Relaxed structures: amorphous SiO2/HfO2 with an oxide layer of 75% Be and 25% Dy

Each slab has the added oxide between SiO2 below and HfO2 above. Learned potentials melted, quenched and relaxed it. DFT then relaxed only its middle, for up to 12 steps.

A slab (Be6Dy2Hf24O105Si24), relaxed in r2SCAN:
161
Lattice="10.5 0 0 0 10.5 0 0 0 28" pbc="T T F"
O 4.016 4.548 5.293
O 1.372 5.433 5.412
O 9.2 5.596 5.364
O 5.059 8.904 5.373
O 6.581 5.103 5.499
O 3.246 7.139 5.472
O 7.426 7.683 5.538
O 7.062 10.428 5.611
O 5.934 2.507 5.656
O 8.515 2.015 5.759
O 2.529 9.743 5.751
O 0.161 3.307 5.932
Si 2.9 5.617 5.88
Si 7.759 6.128 5.947
Si 5.436 4.038 5.964
Si 3.629 8.592 6.044
Si 6.535 8.962 6.039
O 0.315 0.647 6.062
Si 0.003 4.905 6.085
Si 7.073 1.446 6.19
Si 9.963 1.967 6.462
Si 1.467 10.311 6.835
O 2.956 5.472 7.505
O 5.168 4.098 7.579
O 7.894 6.068 7.558
O 0.84 8.974 7.554
O 10.377 5.223 7.684
O 3.792 8.636 7.68
O 6.391 8.9 7.678
O 7.075 1.338 7.808
O 2.117 0.875 7.909
O 5.305 6.587 8.039
O 9.82 1.981 8.082
Si 4.356 5.309 8.303
O 4.625 1.343 8.388
Si 5.158 8.145 8.421
Si 9.157 5.873 8.537
Si 3.137 1.405 9.008
Si 6.103 1.534 9.055
O 9.775 7.359 9.101
Si 0.346 8.68 9.089
O 2.786 2.964 9.303
Si 10.113 1.371 9.587
O 10.255 10.193 9.589
O 6.513 3.001 9.709
O 8.68 4.848 9.767
O 4.149 5.148 9.858
O 1.674 8.205 9.946
O 4.525 8.174 9.961
O 6.307 0.34 10.112
O 2.948 0.402 10.256
O 8.821 2.055 10.321
Si 7.94 3.418 10.361
O 0.789 4.687 10.408
O 0.809 2.073 10.462
Si 1.768 3.432 10.498
Si 3.085 7.981 10.757
Be 10.182 5.375 11.101
Si 3.909 5.171 11.462
O 3.027 6.593 11.646
Si 6.162 0.23 11.742
O 2.845 3.887 11.719
Si 3.169 0.157 11.849
O 7.807 3.797 11.932
O 3.098 9.002 12.037
O 4.638 0.743 12.098
O 5.276 5.34 12.237
O 9.611 6.103 12.227
O 6.456 9.235 12.253
O 7.119 1.251 12.466
O 1.976 0.672 12.746
Be 7.767 2.493 12.808
Dy 7.324 5.676 13.097
Be 10.089 6.457 13.661
Be 6.165 9.202 13.726
Be 1.699 1.224 14.081
O 8.412 2.639 14.193
Dy 2.887 7.569 14.229
O 4.805 9.653 14.268
O 0.494 2.116 14.529
O 0.836 6.87 14.506
O 8.917 6.162 14.624
O 6.363 4.618 14.743
O 3.235 5.28 14.652
O 9.186 0.1 14.804
O 7.25 8.542 14.793
Si 9.493 1.646 14.989
O 5.007 7.169 15.049
O 2.848 1.581 15.051
Hf 2.178 3.646 15.169
Be 8.738 9.212 15.255
Hf 4.179 0.206 15.78
O 5.646 1.919 15.943
Hf 7.232 3.265 15.857
Si 6.174 7.949 15.919
Hf 4.767 5.392 16.126
O 2.844 8.909 16.175
O 0.863 4.435 16.308
O 9.5 8.421 16.347
Hf 10.044 6.211 16.355
O 9.052 2.241 16.465
O 3.41 3.693 16.7
O 8.532 4.74 16.728
O 5.718 9.292 16.688
O 6.491 6.722 16.942
O 6.021 4.196 17.319
O 3.681 6.211 17.605
O 4.128 0.657 17.779
O 1.249 6.402 17.787
Hf 5.061 2.414 17.958
Hf 2.552 8.03 17.994
O 9.68 0.403 18.137
O 9.092 6.71 18.163
Hf 2.212 4.645 18.284
Hf 7.6 5.456 18.296
Hf 9.462 8.952 18.31
O 6.611 1.266 18.441
Hf 9.455 2.276 18.512
Hf 5.817 9.956 18.625
O 0.635 3.351 18.869
O 0.84 8.716 18.921
O 7.915 3.536 18.989
O 4.145 8.725 19.001
O 7.524 8.907 18.969
O 3.872 3.571 19.07
O 9.366 4.899 20.649
O 2.366 4.899 20.651
O 5.868 4.901 20.65
O 2.365 10.152 20.662
O 5.867 10.15 20.66
O 9.364 10.151 20.665
O 2.366 2.371 20.849
O 5.863 2.372 20.85
O 9.364 2.372 20.851
O 2.366 7.625 20.855
O 5.864 7.624 20.854
O 9.366 7.624 20.855
Hf 0.616 3.486 21.132
Hf 4.115 3.485 21.134
Hf 7.614 3.486 21.132
Hf 0.616 8.739 21.147
Hf 4.116 8.737 21.145
Hf 7.615 8.738 21.146
Hf 2.365 0.902 22.244
Hf 5.865 0.9 22.244
Hf 9.364 0.904 22.246
Hf 2.365 6.147 22.237
Hf 5.864 6.147 22.237
Hf 9.364 6.146 22.237
O 0.615 4.851 22.607
O 4.116 4.851 22.607
O 7.618 4.852 22.607
O 0.616 10.105 22.622
O 4.119 10.103 22.619
O 7.613 10.105 22.621
O 0.615 2.047 22.661
O 4.113 2.045 22.665
O 7.613 2.047 22.663
O 0.615 7.291 22.666
O 4.114 7.291 22.667
O 7.613 7.292 22.665

A slab (Be6Dy2Hf24O105Si24), relaxed in r2SCAN:
161
Lattice="10.5 0 0 0 10.5 0 0 0 28" pbc="T T F"
O 6.726 3.791 5.121
O 4.233 2.712 5.191
O 1.91 1.123 5.58
O 9.252 4.657 5.617
Si 5.255 3.833 5.806
O 4.84 5.424 5.785
O 0.233 6.815 5.934
O 0.331 9.541 5.956
Si 3.357 1.663 6.107
Si 7.985 3.82 6.149
O 4.16 0.255 6.335
O 8.543 8.26 6.409
O 8.288 2.269 6.467
Si 10.364 5.351 6.572
Si 10.164 8.204 6.569
Si 1.011 0.326 6.682
O 1.026 4.237 6.715
O 6.202 9.382 6.808
O 4.175 7.852 6.941
Si 4.406 6.244 7.15
Si 4.647 9.438 7.188
O 10.489 1.35 7.387
O 2.946 2.609 7.388
O 5.408 3.419 7.402
O 7.623 4.59 7.539
O 3.037 5.492 7.541
Si 7.622 9.087 7.462
Si 8.918 1.454 7.705
Si 2.288 4.052 7.716
O 8.337 10.475 7.799
O 1.908 10.267 7.906
O 9.9 5.67 8.104
O 10.433 8.205 8.183
Si 6.268 4.406 8.392
O 5.475 5.844 8.359
O 4.267 9.809 8.729
O 7.386 8.302 8.847
O 8.599 2.178 9.103
Si 10.288 6.881 9.11
O 1.688 3.935 9.225
Si 2.762 10.114 9.254
O 6.626 3.9 9.847
O 1.15 6.693 9.931
O 3.815 6.432 9.982
O 2.402 8.829 10.136
O 2.425 0.836 10.244
Si 7.784 2.834 10.331
O 9.252 7.169 10.337
Si 2.595 7.277 10.443
Si 7.825 8.036 10.429
Si 1.754 3.932 10.849
O 8.13 9.495 11.05
Be 4.084 5.364 11.06
O 8.874 3.543 11.289
O 3.261 4.128 11.297
O 0.047 0.053 11.351
O 7.026 1.9 11.38
O 0.975 2.564 11.444
Si 1.38 0.979 11.49
O 7.033 7.05 11.491
O 0.668 4.891 11.639
Be 10.172 3.798 12.118
O 2.5 7.092 12.065
Si 9.202 10.033 12.19
O 4.803 6.017 12.307
Dy 0.306 7.071 12.34
Si 6.385 6.14 12.726
O 2.146 0.68 12.866
Be 3.64 6.772 13.026
O 8.743 0.738 13.147
Hf 7.947 2.542 13.05
O 6.87 4.607 13.055
O 9.522 8.723 13.055
O 9.612 3.67 13.621
O 1.571 8.704 13.824
O 10.074 6.215 14.078
O 6.311 6.885 14.184
Si 2.001 10.262 14.191
Be 6.116 3.956 14.377
O 3.739 7.063 14.535
O 6.711 2.53 14.592
Si 9.902 4.783 14.858
O 3.408 9.881 14.886
O 5.056 4.73 15.082
Be 2.781 8.288 15.09
O 0.86 0.325 15.194
Si 5.087 6.319 15.186
Dy 10.314 8.449 15.274
O 0.821 4.288 15.45
O 6.131 9.801 15.62
O 8.696 4.81 15.954
Be 4.481 10.352 15.98
Hf 6.842 1.129 16.23
O 1.824 8.113 16.275
O 4.821 1.357 16.43
O 8.766 1.604 16.637
O 10.162 6.867 16.636
O 5.285 6.763 16.73
O 9.703 9.592 17.028
Hf 0.228 0.834 17.115
Hf 1.406 4.042 17.303
Hf 6.139 8.665 17.346
O 4.247 9.414 17.264
O 2.828 2.774 17.525
O 2.712 5.647 17.541
Hf 8.864 5.83 17.738
O 6.663 2.457 17.79
O 0.038 2.732 17.905
Hf 1.264 7.115 17.921
O 7.849 7.614 17.949
O 7.182 10.253 17.978
O 1.744 0.124 18.142
Hf 4.637 2.471 18.172
O 0.278 5.312 18.462
Hf 8.521 2.462 18.611
Hf 4.282 6.237 18.627
Hf 8.833 9.334 18.828
O 8.382 4.344 18.92
O 4.953 4.397 19.018
O 2.853 7.76 19.033
Hf 3.249 9.75 18.953
O 9.636 0.709 19.103
O 5.391 7.875 19.116
O 10.367 7.985 19.142
O 4.599 0.803 19.209
O 1.596 2.601 20.736
O 6.846 2.603 20.735
O 1.594 6.091 20.737
O 6.845 6.093 20.737
O 1.592 9.592 20.733
O 6.842 9.597 20.731
O 4.318 2.594 20.936
O 9.567 2.595 20.929
O 4.316 6.091 20.936
O 9.566 6.094 20.933
O 4.314 9.589 20.929
O 9.565 9.595 20.924
Hf 0.18 0.845 21.215
Hf 5.427 0.841 21.217
Hf 0.182 4.344 21.219
Hf 5.433 4.343 21.223
Hf 0.179 7.844 21.216
Hf 5.428 7.841 21.219
Hf 2.844 2.591 22.323
Hf 8.094 2.593 22.319
Hf 2.842 6.089 22.324
Hf 8.094 6.094 22.322
Hf 2.841 9.588 22.32
Hf 8.093 9.593 22.315
O 1.546 0.845 22.689
O 3.986 0.836 22.742
O 6.797 0.847 22.689
O 9.238 0.841 22.74
O 1.549 4.344 22.697
O 3.992 4.339 22.749
O 6.8 4.347 22.698
O 9.242 4.342 22.743
O 1.545 7.841 22.692
O 3.987 7.841 22.747
O 6.798 7.848 22.69
O 9.238 7.847 22.741

A slab (Be6Dy2Hf24O105Si24), relaxed in r2SCAN:
161
Lattice="10.5 0 0 0 10.5 0 0 0 29" pbc="T T F"
O 2.177 1.953 5.464
O 4.917 3.121 5.726
O 10.025 1.533 5.882
O 7.594 2.522 5.978
O 1.139 9.95 5.984
O 7.888 10.375 6.111
Si 1.027 1.058 6.242
Si 3.613 2.255 6.237
O 4.228 0.771 6.411
Si 8.544 1.323 6.527
O 7.317 7.693 6.508
Si 6.32 3.353 6.563
O 6.665 4.953 6.57
O 0.892 7.412 6.722
O 9.104 5.886 6.843
O 3.289 8.769 6.862
Si 1.653 8.799 7.031
O 0.946 4.78 7.065
Si 7.343 9.203 7.111
Si 7.544 6.204 7.15
Si 0.102 6.146 7.372
Si 4.272 9.977 7.38
O 3.107 3.1 7.537
O 5.803 9.532 7.503
O 1.308 1.248 7.848
O 6.145 2.661 8.041
Si 2.081 4.221 8.072
O 8.712 1.345 8.171
O 3.034 5.487 8.428
O 8.376 9.32 8.391
O 1.35 9.315 8.572
O 7.179 6.339 8.729
O 3.615 0.023 8.765
Si 2.012 0.276 8.959
O 10.498 6.438 8.952
Si 8.544 0.18 9.295
Si 5.733 2.73 9.636
O 1.499 3.768 9.553
O 4.681 3.936 9.623
O 4.773 6.735 9.63
Si 3.985 5.365 9.712
Si 6.282 7.217 9.859
O 5.203 1.245 10.043
O 6.098 8.851 9.967
O 9.845 10.422 10.18
O 7.465 0.47 10.41
O 1.763 0.383 10.538
Si 0.041 6.893 10.519
Si 5.979 10.392 10.576
O 6.695 3.228 10.846
O 0.801 8.273 10.845
Si 1.699 4.444 11.028
O 3.155 5.208 11.106
Si 0.553 9.887 11.101
O 9.091 7.029 11.201
O 0.669 5.633 11.317
O 6.663 6.62 11.293
Si 8.018 6.229 12.097
O 5.565 10.211 12.099
O 1.618 3.357 12.214
O 8.25 4.615 12.236
Si 6.916 3.651 12.411
O 3.273 8.922 12.722
O 0.417 10.115 12.659
O 5.943 4.828 13.209
Be 4.374 4.913 13.301
Si 4.649 9.627 13.264
O 6.82 2.415 13.408
O 3.932 3.377 13.523
Be 2.977 7.634 13.495
O 7.821 6.708 13.624
Si 2.321 3.153 13.656
O 3.482 6.2 13.736
O 5.499 8.478 14.077
O 4.208 0.3 14.286
Dy 1.687 10.198 14.271
O 1.755 1.853 14.433
Be 6.948 5.469 14.44
Be 7.059 7.886 14.425
O 1.971 4.195 14.832
Dy 5.348 2.067 14.96
Be 2.273 5.686 15.028
O 2.658 8.258 15.03
O 7.918 8.94 15.133
O 0.891 6.397 15.398
O 6.296 6.573 15.413
O 7.397 4.426 15.599
Hf 4.49 7.446 15.633
O 0.158 9.011 15.564
Be 1.278 7.835 15.869
O 10.263 4.087 16.093
Si 9.132 8.892 16.136
O 3.472 5.839 16.158
Hf 1.442 2.867 16.431
O 6.986 1.755 16.494
O 10.322 1.63 16.565
O 3.408 2.103 16.647
Hf 8.613 3.121 16.658
O 8.954 7.419 17.026
Hf 0.06 5.807 17.195
Hf 6.943 5.808 17.272
O 1.453 7.53 17.429
O 5.223 7.526 17.449
O 8.951 9.896 17.455
O 1.681 4.605 17.676
O 5.473 4.696 17.827
O 8.62 4.806 17.848
O 5.137 10.283 17.78
O 1.739 10.266 17.898
Hf 3.577 5.19 18.035
Hf 3.468 0.925 18.346
Hf 6.779 0.917 18.332
Hf 10.476 0.719 18.402
O 1.559 2.201 18.544
O 8.651 2.112 18.562
O 5.206 2.127 18.749
Hf 8.773 8.219 19.036
Hf 1.725 8.478 19.104
Hf 5.287 8.553 19.13
O 10.321 6.649 19.222
O 7.071 6.792 19.176
O 3.397 6.718 19.261
O 7.099 9.48 19.268
O 3.503 9.409 19.476
O 10.403 9.368 19.483
O 3.455 4.116 19.939
O 10.438 4.039 20.172
O 6.958 4.066 20.196
O 6.969 1.54 20.398
O 10.437 1.505 20.368
O 3.345 1.569 20.368
Hf 1.652 3.043 20.531
Hf 5.251 3.057 20.568
Hf 8.692 3.068 20.567
O 1.681 7.516 20.982
O 5.183 7.515 20.976
O 8.695 7.512 20.98
Hf 3.452 5.982 21.178
Hf 6.957 5.979 21.178
Hf 10.452 5.978 21.18
O 5.191 10.088 21.646
O 1.701 4.993 21.677
O 5.202 4.995 21.675
O 8.701 4.989 21.686
O 1.685 10.086 21.658
O 8.685 10.082 21.661
Hf 3.433 0.687 22.195
Hf 6.934 0.687 22.207
Hf 10.431 0.685 22.206
O 1.691 2.023 22.36
O 5.19 2.023 22.363
O 8.692 2.019 22.378
Hf 1.688 8.418 22.787
Hf 5.189 8.423 22.782
Hf 8.691 8.415 22.788
O 3.442 7.168 22.919
O 6.942 7.17 22.916
O 10.442 7.164 22.925
O 3.444 9.609 23.498
O 6.931 9.608 23.507
O 10.438 9.605 23.507

A slab (Be6Dy2Hf24O105Si24), relaxed in r2SCAN:
161
Lattice="10.5 0 0 0 10.5 0 0 0 28" pbc="T T F"
O 7.251 0.693 5.311
O 0.292 7.362 5.341
O 4.544 0.043 5.394
O 9.718 9.804 5.426
O 3.735 7.748 5.535
O 1.915 9.595 5.466
O 5.562 2.706 5.784
O 0.119 4.393 5.759
Si 5.759 1.071 5.947
Si 0.486 8.895 5.911
Si 3.477 9.357 5.916
Si 8.717 0.44 6.042
O 9.642 1.796 6.041
O 4.323 5.068 6.041
Si 0.344 5.976 6.238
Si 3.5 6.407 6.497
Si 5.507 4.121 6.656
O 1.92 6.02 6.715
Si 10.071 3.192 6.753
O 6.832 5.11 6.788
O 9.479 6.137 7.167
O 5.866 0.78 7.544
O 8.721 3.647 7.518
O 0.529 8.757 7.545
O 3.595 9.379 7.545
O 8.28 10.356 7.514
Si 8.234 5.179 7.655
O 4.152 6.838 7.925
O 6.113 8.684 7.93
O 0.654 3.058 7.969
O 5.189 3.599 8.164
Si 6.819 10.139 8.197
Si 4.563 8.34 8.349
O 0.574 0.648 8.541
Si 0.458 9.596 8.917
Si 0.286 2.059 9.206
O 8.013 5.774 9.179
O 1.972 9.295 9.396
O 9.252 1.8 9.677
Si 5.482 3.569 9.737
O 7.023 3.142 9.782
O 6.899 10.276 9.81
O 4.252 8.373 9.938
O 10.193 9.332 10.337
O 1.262 2.38 10.439
O 4.61 2.443 10.466
Si 8.342 2.767 10.595
O 5.22 4.969 10.556
O 7.784 7.923 10.637
Si 3.031 9.235 10.562
Si 8.281 6.374 10.674
O 9.324 4.023 10.82
O 3.643 0.149 10.957
Si 7.153 9.338 11.117
O 9.701 6.371 11.486
Si 4.172 1.482 11.66
O 7.397 5.56 11.842
O 2.039 8.772 11.798
Si 0.535 9.463 11.771
O 5.776 8.956 11.904
Si 1.318 2.033 12.017
O 7.965 2.331 12.097
Si 5.781 5.278 12.054
O 0.66 0.532 12.232
O 7.911 10.254 12.22
O 2.881 2.096 12.442
O 5.351 1.119 12.734
Be 7.153 1.143 12.707
Hf 9.502 4.34 12.777
O 5.19 6.6 12.83
Be 10.11 7.085 12.774
O 0.589 3.183 12.882
O 10.198 8.63 12.878
O 5.548 4.064 13.056
Si 5.753 8.07 13.25
O 10.246 5.999 13.898
O 7.201 8.052 13.959
O 4.718 8.836 14.295
Dy 8.671 9.562 14.302
O 7.161 0.993 14.371
O 8.617 3.614 14.395
Be 5.207 4.405 14.47
Hf 5.062 0.561 14.793
O 3.508 1.633 14.99
O 3.859 4.665 15.133
O 0.778 2.163 15.48
O 9.792 8.216 15.533
Hf 7.58 2.582 15.625
Hf 2.484 3.221 15.572
O 6.383 4.48 15.573
Be 7.25 5.739 15.826
Be 4.392 8.466 15.793
Hf 10.312 6.448 15.909
O 5.732 1.836 16.336
O 1.236 4.849 16.329
O 6.507 6.955 16.436
O 8.599 0.399 16.496
O 4.684 9.863 16.475
O 8.589 5.566 16.596
O 3.846 7.401 16.769
Hf 10.494 1.437 17.058
Dy 4.693 5.348 17.114
O 1.191 10.283 17.055
O 8.736 2.846 17.302
O 3.443 3.385 17.427
O 1.062 7.265 17.429
Be 2.65 7.198 17.823
Si 7.17 7.43 17.848
O 8.63 8.179 17.974
Hf 4.966 2.193 18.145
O 0.856 2.729 18.248
O 6.247 3.695 18.291
Hf 1.306 4.608 18.324
Hf 8.014 10.113 18.271
Hf 8.202 4.459 18.36
O 6.31 8.692 18.417
Hf 0.807 9.045 18.394
Hf 4.384 9.483 18.418
O 2.964 5.833 18.701
O 6.39 0.733 18.832
O 3.536 0.755 18.774
O 9.995 5.389 18.844
O 6.863 6.115 18.774
O 2.725 8.512 18.788
O 9.883 0.196 18.861
O 1.25 4.554 20.492
O 4.749 4.552 20.49
O 8.247 4.554 20.493
O 1.251 9.805 20.489
O 4.748 9.801 20.491
O 8.247 9.804 20.488
O 1.25 1.831 20.685
O 4.748 1.828 20.685
O 8.248 1.83 20.684
O 1.248 7.079 20.683
O 4.748 7.076 20.685
O 8.248 7.079 20.684
Hf 2.998 0.713 20.976
Hf 6.498 0.713 20.975
Hf 9.998 0.716 20.972
Hf 2.997 5.963 20.973
Hf 6.497 5.963 20.976
Hf 9.997 5.965 20.976
Hf 1.25 3.299 22.076
Hf 4.749 3.298 22.074
Hf 8.249 3.299 22.075
Hf 1.249 8.549 22.072
Hf 4.749 8.547 22.074
Hf 8.249 8.549 22.072
O 2.999 4.59 22.447
O 6.496 4.59 22.448
O 9.998 4.593 22.449
O 2.998 9.84 22.448
O 6.499 9.84 22.447
O 9.998 9.842 22.441
O 2.999 2.149 22.503
O 6.499 2.149 22.501
O 9.998 2.151 22.5
O 2.997 7.399 22.498
O 6.499 7.399 22.501
O 9.998 7.402 22.5

A slab (Be6Dy2Hf24O105Si24), relaxed in r2SCAN:
161
Lattice="10.5 0 0 0 10.5 0 0 0 28" pbc="T T F"
O 6.674 5.241 5.243
O 9.338 4.465 5.384
O 5.724 2.921 5.488
O 8.583 6.984 5.473
O 5.652 0.36 5.617
O 3.814 4.537 5.699
O 0.122 8.522 5.715
O 7.84 9.416 5.711
O 0.932 2.723 5.76
Si 5.435 4.437 5.942
Si 8.158 5.497 5.873
O 5.369 8.294 5.864
O 1.144 0.239 5.958
O 3.397 1.702 6.051
O 3.029 6.829 6.08
Si 9.041 8.372 6.129
Si 5.002 1.686 6.234
Si 0.051 3.935 6.338
Si 6.322 9.556 6.277
Si 1.845 1.586 6.46
O 1.177 5.092 6.56
O 2.973 9.179 6.605
Si 1.333 9.261 6.562
Si 2.759 5.348 6.661
Si 4.019 7.942 6.695
O 5.596 4.886 7.504
O 8.157 5.403 7.501
O 9.838 3.473 7.733
O 5.412 1.902 7.779
O 8.956 8.503 7.751
O 6.14 9.698 7.895
O 1.737 1.59 8.08
O 4.577 7.365 8.132
O 0.969 8.95 8.118
O 3.217 5.222 8.244
Si 8.679 4.283 8.551
Si 4.744 5.787 8.557
O 9.903 0.354 8.813
Si 9.995 9.21 8.764
O 7.448 3.324 9.009
Si 6.26 2.23 9.162
Si 0.71 1.246 9.328
Si 6.264 9.916 9.474
O 7.037 0.872 9.687
O 9.389 4.939 9.811
O 5.464 5.667 9.964
O 4.802 10.068 10.05
O 10.411 2.456 10.149
O 9.778 8.597 10.242
O 7.145 8.739 10.152
O 1.504 0.379 10.437
O 5.337 2.675 10.437
Si 10.219 3.99 10.833
Dy 3.244 9.124 10.986
Si 8.412 8.468 11.141
O 1.071 4.676 11.207
O 3.736 7.103 11.298
O 2.796 2.497 11.398
Si 4.823 5.97 11.449
Si 4.315 2.977 11.651
O 3.912 4.594 11.661
Be 1.945 1.155 11.807
O 8.328 7.031 11.844
Be 2.283 4.131 11.908
O 9.157 3.644 12.036
Dy 8.968 1.367 12.057
O 8.362 9.677 12.236
O 6.051 5.954 12.505
O 2.826 0.076 12.568
O 0.652 1.633 12.715
O 4.836 9.069 12.849
O 7.161 1.277 13.221
O 4.711 2.77 13.223
Si 7.458 6.517 13.157
O 2.125 3.917 13.468
Be 9.238 4.206 13.522
Hf 6.624 9.752 13.663
Si 3.782 9.998 13.753
Si 1.056 2.71 13.896
Be 5.812 1.831 14.006
O 8.428 5.451 13.978
O 7.188 7.802 14.088
O 4.934 0.504 14.289
Be 3.359 3.201 14.291
O 10.145 3.298 14.374
O 2.244 2.011 14.812
O 2.899 9.151 14.772
O 6.257 2.504 15.425
O 6.289 5.119 15.383
O 6.949 10.042 15.569
O 3.899 3.855 15.677
Si 5.516 3.867 15.995
Hf 7.985 5.541 16.373
O 9.116 7.253 16.391
O 1.307 7.104 16.535
O 1.214 0.171 16.572
O 8.775 3.645 16.616
O 3.803 7.147 16.572
O 8.987 0.145 16.662
O 3.691 0.239 16.725
O 1.407 3.743 16.707
Hf 2.449 8.919 16.722
Hf 7.818 1.781 16.756
Hf 2.354 1.823 16.885
Hf 7.748 8.756 16.891
Hf 2.449 5.494 16.997
O 6.771 6.86 17.296
O 5.784 3.923 17.587
O 6.491 1.346 18.032
Hf 10.373 0.151 18.124
Hf 10.311 3.7 18.103
Hf 4.988 7.234 18.116
Hf 10.376 7.17 18.081
O 6.124 9.04 18.058
Hf 4.98 0.176 18.179
O 0.961 8.899 18.29
O 0.975 1.918 18.376
O 1.004 5.468 18.443
O 8.957 5.464 18.42
O 8.985 1.976 18.532
O 3.804 2.165 18.495
O 3.754 5.452 18.547
O 3.654 8.874 18.547
Be 4.796 3.442 18.648
O 8.921 8.884 18.563
O 4.834 0.18 20.219
O 10.085 0.189 20.223
O 4.828 3.683 20.214
O 10.079 3.697 20.22
O 4.835 7.178 20.222
O 10.087 7.203 20.231
O 2.304 0.187 20.415
O 7.554 0.187 20.419
O 2.299 3.686 20.407
O 7.551 3.693 20.413
O 2.305 7.189 20.418
O 7.557 7.191 20.426
Hf 3.415 1.937 20.696
Hf 8.664 1.942 20.7
Hf 3.419 5.436 20.697
Hf 8.669 5.441 20.71
Hf 3.42 8.937 20.702
Hf 8.673 8.942 20.714
Hf 0.831 0.19 21.808
Hf 6.08 0.185 21.807
Hf 0.831 3.69 21.803
Hf 6.077 3.686 21.802
Hf 0.837 7.191 21.813
Hf 6.082 7.184 21.81
O 1.974 1.941 22.225
O 4.779 1.937 22.172
O 7.222 1.938 22.225
O 10.03 1.949 22.174
O 1.981 5.436 22.224
O 4.784 5.429 22.175
O 7.226 5.434 22.234
O 10.038 5.446 22.183
O 1.98 8.942 22.231
O 4.785 8.933 22.18
O 7.226 8.938 22.236
O 10.036 8.949 22.194

A slab (Be6Dy2Hf24O105Si24), relaxed in r2SCAN:
161
Lattice="10.5 0 0 0 10.5 0 0 0 28" pbc="T T F"
O 9.456 5.36 5.317
O 6.75 5.894 5.338
O 4.896 7.964 5.312
O 4.37 0.25 5.613
O 0.571 7.324 5.613
O 1.628 4.806 5.699
O 2.514 9.02 5.714
O 4.18 5.397 5.771
Si 5.356 6.507 5.932
Si 4.083 9.208 6.037
O 6.089 2.103 6.08
O 3.513 2.834 6.058
Si 8.049 5.33 6.144
Si 0.357 5.767 6.052
O 0.042 10.028 6.067
Si 1.043 8.726 6.274
Si 4.574 1.642 6.431
Si 3.06 4.377 6.372
O 7.927 3.803 6.652
O 8.487 1.21 6.849
Si 7.349 2.369 7.06
Si 9.803 0.37 7.271
O 8.207 6.273 7.464
O 5.62 6.753 7.514
O 4.476 9.098 7.618
O 0.142 5.611 7.673
O 1.114 8.47 7.866
O 4.504 1.344 8.036
O 0.369 1.413 7.976
O 2.906 4.525 7.995
O 9.441 9.755 8.4
Si 4.758 7.742 8.452
O 6.78 2.412 8.596
Si 9.351 6.058 8.578
O 3.315 7.041 8.618
Si 0.017 8.71 9.024
Si 5.508 1.686 9.254
Si 3.088 5.523 9.265
Si 10.436 1.99 9.445
O 9.74 7.372 9.43
O 8.84 4.934 9.574
O 5.513 8.122 9.809
O 5.856 0.278 9.985
O 9.075 1.742 10.055
O 4.479 5.232 10.062
O 1.057 2.889 10.15
O 4.837 2.694 10.293
O 1.784 5.326 10.267
O 0.87 9.376 10.274
Si 5.172 9.472 10.591
O 3.559 9.764 10.773
Si 5.226 4.112 11.003
O 6.866 4.2 11.063
Si 8.321 4.973 11.116
Si 0.989 4.192 11.157
Si 2.046 9.308 11.399
O 9.886 4.396 11.72
O 8.107 6.345 11.862
O 2.17 7.824 11.994
O 5.573 9.29 12.151
O 4.485 4.155 12.433
O 1.642 4.011 12.633
O 2.049 10.393 12.614
O 5.091 1.861 12.913
Hf 4.15 0.232 13.037
O 7.877 10.198 13.183
Be 7.889 6.663 13.345
Be 3.206 4.53 13.38
Si 2.014 7.141 13.509
Si 6.678 9.233 13.464
O 0.519 6.504 13.597
O 6.395 4.436 13.829
O 3.084 6.005 13.767
Si 5.258 3.199 13.917
Hf 10.498 4.629 13.937
O 6.979 7.751 13.937
O 8.635 5.649 14.317
O 10.326 0.647 14.375
O 8.874 3.254 14.385
O 5.581 10.027 14.419
O 3.749 3.489 14.63
O 2.225 8.366 14.574
O 3.371 0.506 14.785
Dy 8.318 1.049 14.793
Si 7.706 4.355 14.784
Hf 1.424 10.353 14.926
O 6.265 2.409 15.067
O 1.084 4.07 15.504
Be 4.665 0.059 15.684
O 7.315 4.462 16.349
O 1.587 1.3 16.524
Hf 2.689 3.028 16.499
O 8.069 9.591 16.516
O 0.93 9.288 16.588
O 4.661 9.279 16.629
O 4.737 1.272 16.753
O 0.783 6.52 16.773
O 4.853 6.737 16.785
O 8.151 6.973 16.79
Dy 2.805 7.76 16.814
Be 0.62 4.865 16.928
O 8.243 1.872 17.001
Hf 6.418 8.115 17.042
Hf 6.218 2.768 17.159
Hf 9.875 7.957 17.221
O 4.412 3.822 17.28
O 9.701 4.194 17.596
Be 9.456 2.664 17.711
O 1.805 4.248 17.868
Hf 8.186 5.43 18.193
Hf 1.225 0.193 18.275
Hf 8.157 0.178 18.28
Hf 4.876 5.475 18.331
Hf 4.534 0.052 18.363
O 2.808 9.387 18.404
O 6.425 9.455 18.518
O 9.88 9.533 18.536
O 6.547 4.225 18.636
O 10.014 1.603 18.711
O 6.475 6.801 18.727
O 2.935 1.458 18.772
O 6.393 1.465 18.764
O 2.971 6.405 18.755
O 9.708 6.78 18.822
Be 1.814 5.357 18.928
O 1.204 0.313 20.417
O 4.714 0.313 20.418
O 8.205 0.311 20.421
O 1.204 5.563 20.417
O 4.711 5.564 20.419
O 8.205 5.56 20.42
O 1.204 2.837 20.61
O 4.707 2.838 20.611
O 8.204 2.836 20.617
O 1.206 8.088 20.609
O 4.708 8.088 20.613
O 8.207 8.087 20.615
Hf 2.956 1.724 20.9
Hf 6.455 1.721 20.906
Hf 9.954 1.721 20.903
Hf 2.957 6.974 20.901
Hf 6.457 6.971 20.904
Hf 9.955 6.972 20.902
Hf 1.205 4.308 21.999
Hf 4.706 4.307 22.001
Hf 8.205 4.307 22.004
Hf 1.208 9.558 21.999
Hf 4.71 9.558 22.001
Hf 8.208 9.557 22.004
O 6.456 0.348 22.38
O 9.956 0.349 22.376
O 2.957 0.35 22.369
O 2.954 3.16 22.425
O 6.453 3.157 22.431
O 9.956 3.159 22.428
O 2.955 5.6 22.37
O 6.455 5.598 22.378
O 9.954 5.6 22.375
O 2.957 8.41 22.426
O 6.457 8.406 22.43
O 9.959 8.409 22.427
